Relaxed structures from a DFT study of the reaction Al(CH3)3(g) → Al(CH3)2* + CH3* (dissociative adsorption; Al(CH3)2 goes to the Al rest atom and CH3 to the Al adatom) at an adatom and the nearest rest atom (bare Al and bare Al) on clean AlN(0001)-2×2 with Al adatoms

They can include metastable forms, forms that only their symmetry keeps from distorting, and reference structures, such as a clean host or a free molecule. Many lattices were held, and may come from another functional. Learned potentials proposed many of the starting structures, and made any amorphous part.

A slab (52 Al, 3 B, 3 C, 9 F, 18 H and 48 N atoms), relaxed in r2SCAN+rVV10 with the first 45 atoms held:
133
Lattice="10.7519 0 0 -5.3759 9.3114 0 0 0 27.5" pbc="T T F"
F 3.006 1.156 6
F 8.248 2.026 6
F -0.502 3.026 6
F -2.37 4.259 6
F 2.872 5.129 6
F 4.874 6.13 6
F 3.006 7.363 6
F -2.504 8.233 6
F -0.502 9.234 6
B 3.584 0 6.457
B -1.792 3.104 6.457
B 3.584 6.208 6.457
H 8.96 0 6.987
H 0.896 1.552 6.987
H 6.272 1.552 6.987
H 3.584 3.104 6.987
H 0.896 4.656 6.987
H 6.272 4.656 6.987
H -1.792 6.208 6.987
H -4.48 7.76 6.987
H 0.896 7.76 6.987
N 3.584 0 7.997
N 8.96 0 7.997
N 0.896 1.552 7.997
N 6.272 1.552 7.997
N -1.792 3.104 7.997
N 3.584 3.104 7.997
N 0.896 4.656 7.997
N 6.272 4.656 7.997
N -1.792 6.208 7.997
N 3.584 6.208 7.997
N -4.48 7.76 7.997
N 0.896 7.76 7.997
Al 1.792 0 8.585
Al 7.168 0 8.585
Al -0.896 1.552 8.585
Al 4.48 1.552 8.585
Al 1.792 3.104 8.585
Al 7.168 3.104 8.585
Al -0.896 4.656 8.585
Al 4.48 4.656 8.585
Al -3.584 6.208 8.585
Al 1.792 6.208 8.585
Al -0.896 7.76 8.585
Al 4.48 7.76 8.585
N 1.777 0.005 10.464
N -0.893 1.547 10.469
N 4.485 1.563 10.466
N 1.788 3.106 10.457
N 7.161 3.106 10.471
N -0.889 4.658 10.475
N 4.488 4.65 10.473
N 1.785 6.208 10.476
N 7.165 6.204 10.466
N -0.884 7.75 10.465
N 4.48 7.767 10.474
N 1.795 9.306 10.466
Al -1.795 9.308 11.046
Al 8.965 0.008 11.1
Al 0.89 1.561 11.1
Al 6.277 1.552 11.084
Al 3.576 3.108 11.086
Al 8.959 3.099 11.084
Al 6.271 4.648 11.106
Al 0.901 4.654 11.102
Al -1.788 6.207 11.082
Al 3.584 6.205 11.078
Al -4.482 7.764 11.084
Al 0.9 7.756 11.107
N -1.803 9.3 12.912
N 8.966 0.013 12.984
N 6.282 1.544 12.951
N 0.889 1.574 12.981
N 3.567 3.107 12.953
N 8.956 3.095 12.973
N 6.274 4.643 13.007
N 0.907 4.654 12.982
N -1.794 6.214 12.952
N 3.588 6.202 12.969
N -4.476 7.763 12.957
N 0.903 7.758 13.01
Al 4.469 1.539 13.522
Al 1.795 0.02 13.555
Al 7.179 0.019 13.6
Al -0.889 1.564 13.636
Al 1.798 3.105 13.645
Al 7.175 3.068 13.606
Al 4.459 4.635 13.587
Al -0.898 4.658 13.567
Al -3.575 6.22 13.56
Al 1.808 6.19 13.601
Al -0.92 7.772 13.566
Al 4.485 7.762 13.568
N 4.462 1.52 15.333
N 1.79 0.035 15.417
N -0.909 4.679 15.403
N 4.498 7.759 15.429
N 7.183 0.002 15.503
N -0.893 1.574 15.546
N 1.8 3.117 15.544
N 7.149 3.055 15.521
N 4.477 4.615 15.489
N -3.584 6.216 15.454
N 1.826 6.206 15.522
N -0.915 7.781 15.463
Al 6.283 4.645 15.882
Al 0.88 7.761 15.901
Al 3.586 0.045 16.134
Al 8.976 0.005 16.139
Al -1.796 6.231 16.139
Al 3.644 6.181 16.129
Al -4.442 7.788 16.053
Al 6.158 1.497 16.205
Al 0.916 1.551 16.155
Al 3.625 3.004 16.205
Al -1.799 3.147 16.17
Al 0.863 4.664 16.161
H 0.645 2.644 17.948
Al 4.499 7.746 17.948
Al -0.958 4.761 17.964
C 0.873 1.599 18.267
Al 4.549 1.632 18.28
Al -3.472 9.063 18.323
H -0.056 1.303 18.765
H 1.624 1.859 19.028
C -3.549 8.488 20.201
C 4.513 1.605 20.25
H -3.442 7.401 20.275
H 5.235 2.358 20.594
H 4.823 0.644 20.672
H 3.546 1.869 20.689
H -4.508 8.759 20.664
H -2.764 8.939 20.814

A slab (52 Al, 3 B, 3 C, 9 F, 18 H and 48 N atoms), relaxed in r2SCAN+rVV10 with the first 45 atoms held:
133
Lattice="10.7519 0 0 -5.3759 9.3114 0 0 0 27.5" pbc="T T F"
F 3.006 1.156 6
F 8.248 2.026 6
F -0.502 3.026 6
F -2.37 4.259 6
F 2.872 5.129 6
F 4.874 6.13 6
F 3.006 7.363 6
F -2.504 8.233 6
F -0.502 9.234 6
B 3.584 0 6.457
B -1.792 3.104 6.457
B 3.584 6.208 6.457
H 8.96 0 6.987
H 0.896 1.552 6.987
H 6.272 1.552 6.987
H 3.584 3.104 6.987
H 0.896 4.656 6.987
H 6.272 4.656 6.987
H -1.792 6.208 6.987
H -4.48 7.76 6.987
H 0.896 7.76 6.987
N 3.584 0 7.997
N 8.96 0 7.997
N 0.896 1.552 7.997
N 6.272 1.552 7.997
N -1.792 3.104 7.997
N 3.584 3.104 7.997
N 0.896 4.656 7.997
N 6.272 4.656 7.997
N -1.792 6.208 7.997
N 3.584 6.208 7.997
N -4.48 7.76 7.997
N 0.896 7.76 7.997
Al 1.792 0 8.585
Al 7.168 0 8.585
Al -0.896 1.552 8.585
Al 4.48 1.552 8.585
Al 1.792 3.104 8.585
Al 7.168 3.104 8.585
Al -0.896 4.656 8.585
Al 4.48 4.656 8.585
Al -3.584 6.208 8.585
Al 1.792 6.208 8.585
Al -0.896 7.76 8.585
Al 4.48 7.76 8.585
N 1.78 0.005 10.467
N -0.888 1.545 10.471
N 4.483 1.56 10.471
N 1.788 3.099 10.461
N 7.161 3.109 10.471
N 4.488 4.648 10.469
N -0.892 4.661 10.472
N 1.783 6.208 10.473
N 7.164 6.207 10.466
N -0.887 7.754 10.469
N 4.483 7.767 10.473
N 1.794 9.308 10.463
Al 8.963 0.006 11.095
Al 0.894 1.55 11.114
Al 6.277 1.554 11.082
Al 3.578 3.109 11.087
Al 8.961 3.098 11.076
Al 0.899 4.651 11.091
Al 6.27 4.654 11.105
Al -1.791 6.21 11.083
Al 3.586 6.204 11.071
Al -4.478 7.768 11.092
Al 0.898 7.759 11.101
Al -1.8 9.309 11.066
N -1.805 9.307 12.943
N 8.959 0.01 12.972
N 0.895 1.551 13.01
N 6.286 1.551 12.95
N 3.566 3.113 12.956
N 8.962 3.093 12.961
N 0.904 4.644 12.966
N 6.271 4.656 13.006
N -1.797 6.214 12.953
N 3.587 6.196 12.953
N -4.473 7.77 12.967
N 0.902 7.761 12.999
Al 4.477 1.554 13.526
Al 7.178 0.018 13.595
Al 9.85 1.552 13.626
Al 1.794 3.104 13.629
Al 7.181 3.088 13.585
Al 4.459 4.644 13.596
Al -0.898 4.656 13.554
Al -3.578 6.23 13.578
Al 1.804 6.186 13.574
Al -0.914 7.768 13.569
Al 4.478 7.756 13.562
Al -3.577 9.309 13.624
N 4.49 1.561 15.342
N -0.906 4.671 15.388
N 4.47 7.745 15.395
N 7.166 0.016 15.501
N 9.845 1.552 15.536
N 1.794 3.094 15.535
N 7.178 3.098 15.49
N 4.47 4.623 15.505
N -3.581 6.234 15.472
N 1.801 6.184 15.468
N -0.904 7.775 15.461
N -3.571 9.31 15.534
Al 6.281 4.669 15.905
Al 0.898 7.746 15.898
Al 0.89 1.541 16.088
Al 6.225 1.568 16.133
Al 0.862 4.662 16.144
Al -1.786 6.222 16.12
Al 3.59 6.199 16.15
Al 3.638 0.052 16.155
Al 3.624 3.022 16.175
Al -1.783 3.145 16.157
Al 6.236 7.757 16.154
Al 3.589 9.275 16.167
H 0.342 2.304 17.866
Al -0.934 4.753 17.946
H 1.291 0.678 18.026
Al 4.447 7.696 17.962
Al 4.7 1.291 18.138
C 1.087 1.687 18.43
Al 2.742 2.764 18.803
H 0.437 1.444 19.281
H 2.14 5.145 19.58
C 2.667 4.298 20.025
C 4.073 1.488 20.106
H 4.507 0.488 20.271
H 3.674 4.642 20.288
H 3.079 1.371 20.562
H 4.637 2.2 20.711
H 2.153 4.032 20.958

A slab (52 Al, 3 B, 3 C, 9 F, 18 H and 48 N atoms), relaxed in r2SCAN+rVV10 with the first 45 atoms held:
133
Lattice="10.7519 0 0 -5.3759 9.3114 0 0 0 27.5" pbc="T T F"
F 3.006 1.156 6
F 8.248 2.026 6
F -0.502 3.026 6
F -2.37 4.259 6
F 2.872 5.129 6
F 4.874 6.13 6
F 3.006 7.363 6
F -2.504 8.233 6
F -0.502 9.234 6
B 3.584 0 6.457
B -1.792 3.104 6.457
B 3.584 6.208 6.457
H 8.96 0 6.987
H 0.896 1.552 6.987
H 6.272 1.552 6.987
H 3.584 3.104 6.987
H 0.896 4.656 6.987
H 6.272 4.656 6.987
H -1.792 6.208 6.987
H -4.48 7.76 6.987
H 0.896 7.76 6.987
N 3.584 0 7.997
N 8.96 0 7.997
N 0.896 1.552 7.997
N 6.272 1.552 7.997
N -1.792 3.104 7.997
N 3.584 3.104 7.997
N 0.896 4.656 7.997
N 6.272 4.656 7.997
N -1.792 6.208 7.997
N 3.584 6.208 7.997
N -4.48 7.76 7.997
N 0.896 7.76 7.997
Al 1.792 0 8.585
Al 7.168 0 8.585
Al -0.896 1.552 8.585
Al 4.48 1.552 8.585
Al 1.792 3.104 8.585
Al 7.168 3.104 8.585
Al -0.896 4.656 8.585
Al 4.48 4.656 8.585
Al -3.584 6.208 8.585
Al 1.792 6.208 8.585
Al -0.896 7.76 8.585
Al 4.48 7.76 8.585
N 1.777 0.006 10.464
N -0.893 1.547 10.469
N 4.485 1.562 10.466
N 1.789 3.106 10.457
N 7.162 3.107 10.47
N -0.89 4.659 10.476
N 4.488 4.651 10.473
N 1.785 6.208 10.476
N 7.165 6.204 10.466
N -0.883 7.75 10.465
N 4.48 7.768 10.474
N 1.794 9.306 10.466
Al -1.796 9.308 11.046
Al 8.965 0.008 11.1
Al 0.891 1.561 11.1
Al 6.277 1.552 11.083
Al 3.576 3.108 11.087
Al 8.959 3.099 11.083
Al 6.271 4.648 11.106
Al 0.901 4.654 11.102
Al -1.788 6.208 11.082
Al 3.584 6.206 11.078
Al -4.481 7.765 11.084
Al 0.9 7.756 11.107
N -1.803 9.301 12.912
N 8.967 0.013 12.983
N 6.282 1.544 12.951
N 0.89 1.575 12.982
N 3.566 3.108 12.954
N 8.956 3.096 12.971
N 6.274 4.644 13.007
N 0.908 4.654 12.983
N -1.794 6.214 12.952
N 3.588 6.203 12.97
N -4.477 7.764 12.957
N 0.903 7.758 13.01
Al 4.47 1.541 13.522
Al 1.795 0.02 13.556
Al 7.18 0.019 13.598
Al -0.889 1.565 13.634
Al 1.798 3.106 13.648
Al 7.175 3.069 13.604
Al 4.459 4.636 13.588
Al -0.898 4.659 13.566
Al -3.575 6.221 13.56
Al 1.808 6.191 13.602
Al -0.92 7.773 13.566
Al 4.485 7.762 13.57
N 4.463 1.522 15.333
N 1.789 0.036 15.417
N -0.909 4.681 15.402
N 4.499 7.761 15.431
N 7.183 0.002 15.5
N -0.893 1.575 15.543
N 1.8 3.116 15.549
N 7.15 3.056 15.518
N 4.478 4.617 15.49
N -3.584 6.217 15.454
N 1.826 6.207 15.523
N -0.915 7.782 15.461
Al 6.284 4.646 15.883
Al 0.879 7.763 15.902
Al 3.588 0.047 16.135
Al 8.976 0.008 16.135
Al -1.795 6.233 16.136
Al 3.644 6.183 16.128
Al -4.439 7.79 16.058
Al 6.161 1.499 16.203
Al 0.915 1.55 16.157
Al 3.627 3.005 16.207
Al -1.799 3.148 16.166
Al 0.863 4.665 16.164
H 0.49 2.589 17.928
Al 4.498 7.752 17.946
Al -0.961 4.764 17.963
C 0.882 1.598 18.273
Al 4.556 1.631 18.279
Al -3.454 9.072 18.327
H 0.023 1.239 18.85
H 1.656 1.977 18.955
C 4.496 1.573 20.247
C -3.451 8.529 20.22
H -4.013 7.602 20.381
H 5.13 2.389 20.615
H -2.428 8.34 20.56
H 4.897 0.641 20.656
H 3.501 1.723 20.678
H -3.875 9.295 20.878

A slab (52 Al, 3 B, 3 C, 9 F, 18 H and 48 N atoms), relaxed in r2SCAN+rVV10 with the first 45 atoms held:
133
Lattice="10.7519 0 0 -5.3759 9.3114 0 0 0 27.5" pbc="T T F"
F 3.006 1.156 6
F 8.248 2.026 6
F -0.502 3.026 6
F -2.37 4.259 6
F 2.872 5.129 6
F 4.874 6.13 6
F 3.006 7.363 6
F -2.504 8.233 6
F -0.502 9.234 6
B 3.584 0 6.457
B -1.792 3.104 6.457
B 3.584 6.208 6.457
H 8.96 0 6.987
H 0.896 1.552 6.987
H 6.272 1.552 6.987
H 3.584 3.104 6.987
H 0.896 4.656 6.987
H 6.272 4.656 6.987
H -1.792 6.208 6.987
H -4.48 7.76 6.987
H 0.896 7.76 6.987
N 3.584 0 7.997
N 8.96 0 7.997
N 0.896 1.552 7.997
N 6.272 1.552 7.997
N -1.792 3.104 7.997
N 3.584 3.104 7.997
N 0.896 4.656 7.997
N 6.272 4.656 7.997
N -1.792 6.208 7.997
N 3.584 6.208 7.997
N -4.48 7.76 7.997
N 0.896 7.76 7.997
Al 1.792 0 8.585
Al 7.168 0 8.585
Al -0.896 1.552 8.585
Al 4.48 1.552 8.585
Al 1.792 3.104 8.585
Al 7.168 3.104 8.585
Al -0.896 4.656 8.585
Al 4.48 4.656 8.585
Al -3.584 6.208 8.585
Al 1.792 6.208 8.585
Al -0.896 7.76 8.585
Al 4.48 7.76 8.585
N 1.779 0.006 10.465
N -0.888 1.547 10.47
N 4.483 1.56 10.471
N 1.787 3.1 10.459
N 7.163 3.107 10.47
N 4.488 4.648 10.469
N -0.892 4.66 10.475
N 1.78 6.207 10.473
N 7.166 6.207 10.465
N -0.887 7.754 10.468
N 4.482 7.769 10.471
N 1.794 9.307 10.465
Al 8.965 0.01 11.096
Al 0.893 1.554 11.112
Al 6.277 1.554 11.082
Al 3.575 3.107 11.086
Al 8.962 3.097 11.082
Al 0.898 4.65 11.096
Al 6.272 4.652 11.101
Al -1.789 6.211 11.086
Al 3.583 6.206 11.064
Al -4.479 7.768 11.088
Al 0.897 7.758 11.104
Al -1.8 9.308 11.063
N 3.582 6.201 12.943
N -1.807 9.303 12.939
N 8.963 0.017 12.974
N 0.894 1.558 13.002
N 6.285 1.55 12.951
N 3.563 3.109 12.956
N 8.962 3.093 12.97
N 0.903 4.642 12.972
N 6.275 4.654 12.999
N -1.792 6.219 12.959
N -4.476 7.769 12.959
N 0.9 7.761 13.005
Al 4.475 1.549 13.517
Al 1.792 0.005 13.61
Al 7.182 0.019 13.592
Al -0.89 1.556 13.645
Al 1.791 3.099 13.648
Al 7.18 3.085 13.591
Al 4.458 4.649 13.571
Al -0.898 4.657 13.562
Al -3.578 6.231 13.569
Al 1.803 6.183 13.574
Al -0.915 7.773 13.58
Al 4.477 7.759 13.554
N 4.485 1.545 15.334
N -0.911 4.678 15.398
N 4.467 7.748 15.387
N 1.8 0 15.501
N 7.176 0.01 15.497
N 7.162 3.086 15.503
N 4.469 4.637 15.465
N -3.584 6.231 15.459
N 1.8 6.181 15.473
N -0.9 7.791 15.489
N -0.89 1.559 15.555
N 1.794 3.098 15.556
Al 6.271 4.67 15.892
Al 0.909 7.744 15.896
Al 3.618 0.072 16.119
Al 6.213 1.536 16.129
Al -1.799 6.228 16.126
Al 3.597 6.197 16.124
Al 6.24 7.764 16.13
Al 0.916 1.53 16.199
Al 3.623 3.049 16.154
Al -1.787 3.145 16.159
Al 0.859 4.658 16.155
Al 3.602 9.285 16.156
Al 4.456 7.691 17.939
H 0.197 2.41 17.967
Al -0.951 4.768 17.953
Al 4.681 1.804 18.145
C 0.9 1.622 18.346
Al 2.584 0.419 18.591
H 0.22 1.01 18.945
H 1.459 2.317 18.998
H -3.607 7.51 19.605
C -3.142 8.414 20.004
C 4.047 1.615 20.082
H 4.531 2.576 20.327
H 3.045 1.74 20.511
H -2.21 8.116 20.495
H 4.549 0.833 20.655
H -3.804 8.827 20.776
